Relaxed point defects in W3Mo5 (Pmm2)

Each is one defect in a periodic cell, named by the atoms that it adds and removes. Nearby atoms may have rearranged, and its site needn't be the most stable one. Unless it was free, the lattice is the bulk crystal's, which may come from another functional.

One interstitial H atom (HMo20W12), relaxed in r2SCAN with the lattice free:
33
Lattice="12.6267 0 0 -18.9401 -4.4768 0.002 18.9401 0.0041 -8.9601" pbc="T T T"
Mo 11.05 -2.238 -8.954
Mo 17.356 -2.238 -8.954
Mo 20.516 -2.238 -8.948
W 6.311 -2.24 -6.719
W 9.468 -2.24 -6.719
W 12.621 -2.239 -6.727
W 15.785 -2.239 -6.727
W 14.203 -0.001 -6.724
W 17.361 0.001 -6.719
W 20.516 -0.005 -6.723
W 23.672 0.001 -6.719
Mo 1.576 -2.22 -4.542
Mo 4.736 -2.24 -4.481
Mo 7.89 -2.246 -4.485
Mo 11.043 -2.24 -4.481
Mo 9.477 -0.012 -4.489
Mo 12.624 0.001 -4.481
Mo 15.782 0.001 -4.481
Mo 18.929 -0.012 -4.489
H 1.576 -2.808 -2.802
Mo -4.737 -4.47 -2.238
Mo -3.16 -2.25 -2.241
Mo 6.312 -2.25 -2.241
Mo -0.062 -2.217 -2.222
Mo 3.214 -2.217 -2.222
Mo 7.89 -0.07 -2.218
Mo 4.738 -0.001 -2.238
Mo 11.041 -0.001 -2.238
Mo -4.737 -2.251 0.001
W -0.001 -0.002 0
W 3.154 -0.002 0
W 6.31 -0.005 0.001
W 9.469 -0.005 0.001
